Relaxed structures: Fm-3m Mg2Si(111) on Fm-3m Li2S(110)

5 cells of Mg2Si(111) on 4 of Li2S(110), with [1-21] along [1-10]; the film is strained by +3.4% and +1.3% in the plane and −0.9% along its normal. The learned potential PET-MAD placed the film on the substrate, for up to three pairs of terminations. DFT then relaxed up to 6 Å on each side of the interface, with the rest of the substrate held and the rest of the film rigid, and the same atoms of each slab alone.

The interface (72 Li, 70 Mg, 36 S and 35 Si atoms), relaxed in r2SCAN+rVV10:
213
Lattice="-8.0042 0 0 -4.0021 -11.3196 0 0 0 56" pbc="T T F"
Li -10.003 -10.056 7.434
Li -6.001 -10.056 7.434
Li -10.003 -6.925 7.428
Li -6.001 -6.925 7.428
S -8 -5.66 7.364
S -3.998 -5.66 7.364
Li -6.001 -4.396 7.434
Li -1.999 -4.396 7.434
Li -6.001 -1.265 7.428
Li -1.998 -1.265 7.428
S -8 0 7.364
S -3.998 0 7.364
Li -8.004 -9.921 9.335
Li -4.002 -9.921 9.335
S -10.004 -8.489 9.293
S -6.002 -8.489 9.293
Li -8.004 -7.057 9.336
Li -4.002 -7.057 9.336
Li -8.004 -4.261 9.335
Li -4.002 -4.261 9.335
S -6.002 -2.829 9.293
S -2 -2.829 9.293
Li -8.004 -1.398 9.336
Li -4.002 -1.398 9.336
Li -10.005 -9.907 11.324
Li -6.003 -9.907 11.324
Li -10.003 -7.072 11.323
Li -6.001 -7.072 11.323
S -8.003 -5.66 11.341
S -4.001 -5.66 11.341
Li -6.003 -4.247 11.324
Li -2.001 -4.247 11.324
Li -6.001 -1.412 11.323
Li -1.999 -1.412 11.323
S -8.003 0 11.341
S -4.001 0 11.341
Li -8.004 -9.905 13.315
Li -4.002 -9.905 13.315
S -10.005 -8.49 13.315
S -6.003 -8.49 13.315
Li -8.004 -7.075 13.315
Li -4.002 -7.075 13.315
Li -8.004 -4.245 13.315
Li -4.002 -4.245 13.315
S -6.003 -2.83 13.315
S -2.001 -2.83 13.315
Li -8.004 -1.415 13.315
Li -4.002 -1.415 13.315
Li -10.005 -9.905 15.316
Li -6.003 -9.905 15.316
Li -10.005 -7.075 15.316
Li -6.003 -7.075 15.316
S -8.004 -5.66 15.316
S -4.002 -5.66 15.316
Li -6.003 -4.245 15.316
Li -2.001 -4.245 15.316
Li -6.003 -1.415 15.316
Li -2.001 -1.415 15.316
S -4.002 0 15.316
S 0 0 15.316
Li -8.004 -9.905 17.317
Li -4.002 -9.905 17.317
S -10.005 -8.49 17.317
S -6.003 -8.49 17.317
Li -8.004 -7.075 17.317
Li -4.002 -7.075 17.317
Li -8.004 -4.245 17.317
Li -4.002 -4.245 17.317
S -6.003 -2.83 17.317
S -2.001 -2.83 17.317
Li -8.004 -1.415 17.317
Li -4.002 -1.415 17.317
Li -10.009 -9.926 19.301
Li -6.001 -9.92 19.291
Li -10.002 -7.063 19.292
Li -6.007 -7.058 19.302
S -8.005 -5.657 19.304
S -4.003 -5.635 19.301
Li -6.021 -4.232 19.347
Li -1.986 -4.237 19.333
Li -6.021 -1.432 19.347
Li -1.986 -1.427 19.334
S -8.005 -0.007 19.304
S -4.003 -0.029 19.302
Li -7.97 -9.915 21.23
Li -3.968 -7.074 21.227
Li -4.035 -9.854 21.253
S -10.009 -8.501 21.298
S -6.008 -8.487 21.298
Li -8.037 -7.133 21.253
Li -7.995 -4.3 21.339
Li -4.013 -4.185 21.301
Li -4.015 -1.484 21.3
Li -7.994 -1.369 21.336
S -1.957 -2.834 21.387
S -6.052 -2.835 21.461
Li -9.906 -9.981 23.14
Li -5.905 -7.006 23.136
S -3.997 -5.61 23.143
S -3.998 -0.063 23.145
S -4.03 -11.111 23.236
S -8.033 -5.88 23.239
Li -6.139 -9.917 23.415
Li -10.141 -7.076 23.411
Li -1.935 -4.28 23.398
Li -1.932 -1.391 23.393
Li -6.088 -4.413 23.516
Li -6.093 -1.26 23.517
Mg -3.815 -9.825 25.46
Mg -7.815 -7.194 25.458
Mg -3.814 -0.491 25.55
Mg -3.814 -5.21 25.551
Mg -7.73 -2.853 25.883
Si -2.397 -2.85 26.136
Si -6.443 -9.541 26.248
Si -10.445 -7.48 26.244
Si -6.388 -5.067 26.417
Si -6.389 -0.637 26.414
Mg -9.1 -9.616 27.238
Mg -5.099 -7.405 27.239
Mg -9.121 -5.16 27.244
Mg -1.117 -0.543 27.244
Mg -5.018 -2.851 27.282
Mg -6.417 -9.604 29.032
Mg -10.419 -7.42 29.031
Mg -2.369 -2.852 29.019
Mg -6.387 -5.09 29.092
Mg -6.388 -0.615 29.09
Si -9.085 -5.125 29.947
Si -1.081 -0.579 29.947
Si -9.066 -9.648 29.967
Si -5.063 -7.376 29.968
Si -5.028 -2.852 29.994
Mg -3.731 -9.644 30.861
Mg -7.733 -7.38 30.861
Mg -3.731 -5.116 30.861
Mg -7.733 -2.852 30.861
Mg -3.731 -0.588 30.861
Mg -9.07 -9.643 32.688
Mg -5.068 -7.379 32.688
Mg -9.07 -5.115 32.688
Mg -5.068 -2.851 32.688
Mg -1.066 -0.587 32.688
Si -3.732 -9.643 33.584
Si -7.734 -7.379 33.584
Si -3.732 -5.115 33.584
Si -7.734 -2.852 33.584
Si -3.732 -0.588 33.584
Mg -6.399 -9.644 34.479
Mg -10.402 -7.38 34.479
Mg -6.399 -5.116 34.479
Mg -2.397 -2.852 34.479
Mg -6.399 -0.588 34.479
Mg -3.734 -9.643 36.306
Mg -7.737 -7.379 36.306
Mg -3.734 -5.115 36.306
Mg -7.737 -2.851 36.306
Mg -3.734 -0.587 36.306
Si -6.4 -9.643 37.202
Si -10.402 -7.379 37.202
Si -6.4 -5.115 37.202
Si -2.398 -2.852 37.202
Si -6.4 -0.588 37.202
Mg -9.067 -9.644 38.096
Mg -5.065 -7.38 38.096
Mg -9.067 -5.116 38.096
Mg -5.065 -2.852 38.096
Mg -1.063 -0.588 38.096
Mg -6.402 -9.643 39.923
Mg -10.404 -7.379 39.923
Mg -6.402 -5.115 39.923
Mg -2.4 -2.851 39.923
Mg -6.402 -0.587 39.923
Si -9.068 -9.643 40.819
Si -5.066 -7.379 40.819
Si -9.068 -5.115 40.819
Si -5.066 -2.852 40.819
Si -1.064 -0.588 40.819
Mg -3.731 -9.644 41.714
Mg -7.733 -7.38 41.714
Mg -3.731 -5.116 41.714
Mg -7.733 -2.852 41.714
Mg -3.731 -0.588 41.714
Mg -9.07 -9.643 43.541
Mg -5.068 -7.379 43.541
Mg -9.07 -5.115 43.541
Mg -5.068 -2.851 43.541
Mg -1.066 -0.587 43.541
Si -3.732 -9.643 44.416
Si -7.734 -7.379 44.416
Si -3.732 -5.115 44.416
Si -7.734 -2.851 44.416
Si -3.732 -0.587 44.416
Mg -6.4 -9.643 45.336
Mg -10.402 -7.379 45.336
Mg -6.4 -5.115 45.336
Mg -2.397 -2.851 45.336
Mg -6.4 -0.587 45.336
Mg -3.74 -9.642 47.111
Mg -7.742 -7.378 47.111
Mg -3.74 -5.115 47.111
Mg -7.742 -2.851 47.111
Mg -3.74 -0.587 47.111
Si -6.417 -9.643 48.091
Si -10.419 -7.379 48.091
Si -6.417 -5.115 48.091
Si -2.415 -2.851 48.091
Si -6.417 -0.587 48.091
Mg -9.084 -9.641 48.705
Mg -5.081 -7.377 48.705
Mg -9.084 -5.113 48.705
Mg -5.081 -2.849 48.705
Mg -1.079 -0.585 48.705

The strained slab of Fm-3m Mg2Si(111) alone (70 Mg and 35 Si atoms), relaxed in r2SCAN+rVV10:
105
Lattice="-8.0042 0 0 -4.0021 -11.3196 0 0 0 38.4" pbc="T T F"
Mg -3.726 -9.653 7.691
Mg -7.729 -7.39 7.691
Mg -3.727 -5.125 7.691
Mg -7.729 -2.861 7.691
Mg -3.727 -0.597 7.692
Si -6.392 -9.654 8.314
Si -10.396 -7.391 8.314
Si -6.393 -5.127 8.314
Si -2.391 -2.862 8.314
Si -6.395 -0.598 8.314
Mg -9.066 -9.653 9.296
Mg -5.064 -7.389 9.296
Mg -9.066 -5.125 9.296
Mg -5.064 -2.86 9.296
Mg -1.062 -0.597 9.297
Mg -6.404 -9.651 11.073
Mg -10.406 -7.387 11.072
Mg -6.403 -5.123 11.072
Mg -2.402 -2.859 11.072
Mg -6.404 -0.595 11.072
Si -9.07 -9.65 11.994
Si -5.069 -7.387 11.994
Si -9.071 -5.123 11.994
Si -5.069 -2.858 11.994
Si -1.066 -0.594 11.994
Mg -3.734 -9.65 12.866
Mg -7.736 -7.386 12.866
Mg -3.734 -5.123 12.866
Mg -7.736 -2.859 12.866
Mg -3.734 -0.595 12.866
Mg -9.073 -9.649 14.693
Mg -5.071 -7.385 14.693
Mg -9.073 -5.122 14.693
Mg -5.071 -2.858 14.693
Mg -1.069 -0.594 14.693
Si -3.734 -9.65 15.589
Si -7.736 -7.386 15.589
Si -3.734 -5.122 15.589
Si -7.736 -2.858 15.589
Si -3.734 -0.594 15.589
Mg -6.402 -9.65 16.483
Mg -10.404 -7.386 16.483
Mg -6.402 -5.123 16.483
Mg -2.4 -2.859 16.483
Mg -6.402 -0.595 16.483
Mg -3.737 -9.649 18.311
Mg -7.739 -7.385 18.311
Mg -3.737 -5.122 18.311
Mg -7.739 -2.858 18.311
Mg -3.737 -0.594 18.311
Si -6.402 -9.65 19.207
Si -10.404 -7.386 19.207
Si -6.402 -5.122 19.207
Si -2.4 -2.858 19.207
Si -6.402 -0.594 19.207
Mg -9.07 -9.65 20.101
Mg -5.068 -7.386 20.101
Mg -9.07 -5.123 20.101
Mg -5.068 -2.859 20.101
Mg -1.066 -0.595 20.101
Mg -6.405 -9.649 21.928
Mg -10.407 -7.385 21.928
Mg -6.405 -5.122 21.928
Mg -2.403 -2.858 21.928
Mg -6.405 -0.594 21.928
Si -9.07 -9.65 22.824
Si -5.068 -7.386 22.824
Si -9.07 -5.122 22.824
Si -5.068 -2.858 22.824
Si -1.066 -0.594 22.824
Mg -3.734 -9.65 23.718
Mg -7.736 -7.386 23.718
Mg -3.734 -5.123 23.718
Mg -7.736 -2.859 23.718
Mg -3.734 -0.595 23.718
Mg -9.073 -9.649 25.545
Mg -5.071 -7.385 25.545
Mg -9.073 -5.122 25.545
Mg -5.071 -2.858 25.545
Mg -1.069 -0.594 25.545
Si -3.734 -9.649 26.421
Si -7.736 -7.385 26.421
Si -3.734 -5.122 26.421
Si -7.736 -2.858 26.421
Si -3.734 -0.594 26.421
Mg -6.402 -9.65 27.34
Mg -10.404 -7.386 27.34
Mg -6.402 -5.122 27.34
Mg -2.4 -2.858 27.34
Mg -6.402 -0.594 27.34
Mg -3.743 -9.649 29.116
Mg -7.745 -7.385 29.116
Mg -3.743 -5.121 29.116
Mg -7.745 -2.857 29.116
Mg -3.743 -0.593 29.116
Si -6.419 -9.649 30.095
Si -10.421 -7.386 30.095
Si -6.419 -5.122 30.095
Si -2.417 -2.858 30.095
Si -6.419 -0.594 30.095
Mg -9.086 -9.648 30.709
Mg -5.084 -7.384 30.709
Mg -9.086 -5.12 30.709
Mg -5.084 -2.856 30.709
Mg -1.082 -0.592 30.709
